Relaxed crystal structures

UMn6Ge6 (Immm), relaxed in r2SCAN:
{"group": "Immm", "cell": {"a": 5.24, "b": 8.176, "c": 8.968}, "sites": [["U", "2a", 0, 0, 0], ["Mn", "4h", 0, 0.2499, 0.5], ["Mn", "8k", 0.25, 0.25, 0.25], ["Ge", "4g", 0, 0.3467, 0], ["Ge", "4i", 0, 0, 0.3373], ["Ge", "4j", 0.5, 0, 0.1692]]}

YZrMn4Ge4 (P4/mmm), relaxed in r2SCAN:
{"group": "P4/mmm", "cell": {"a": 3.956, "c": 11.007}, "sites": [["Y", "1a", 0, 0, 0], ["Zr", "1d", 0.5, 0.5, 0.5], ["Mn", "4i", 0, 0.5, 0.2549], ["Ge", "2g", 0, 0, 0.3903], ["Ge", "2h", 0.5, 0.5, 0.1161]]}

YThMn4Ge4 (P4/mmm), relaxed in r2SCAN:
{"group": "P4/mmm", "cell": {"a": 4.114, "c": 10.909}, "sites": [["Y", "1a", 0, 0, 0], ["Th", "1d", 0.5, 0.5, 0.5], ["Mn", "4i", 0, 0.5, 0.2454], ["Ge", "2g", 0, 0, 0.3808], ["Ge", "2h", 0.5, 0.5, 0.1149]]}

UMn6Ge6 (P6/mmm), relaxed in r2SCAN:
{"group": "P6/mmm", "cell": {"a": 5.23, "c": 8.159}, "sites": [["U", "1a", 0, 0, 0], ["Mn", "6i", 0.5, 0, 0.2488], ["Ge", "2c", "1/3", "2/3", 0], ["Ge", "2d", "1/3", "2/3", 0.5], ["Ge", "2e", 0, 0, 0.3466]]}
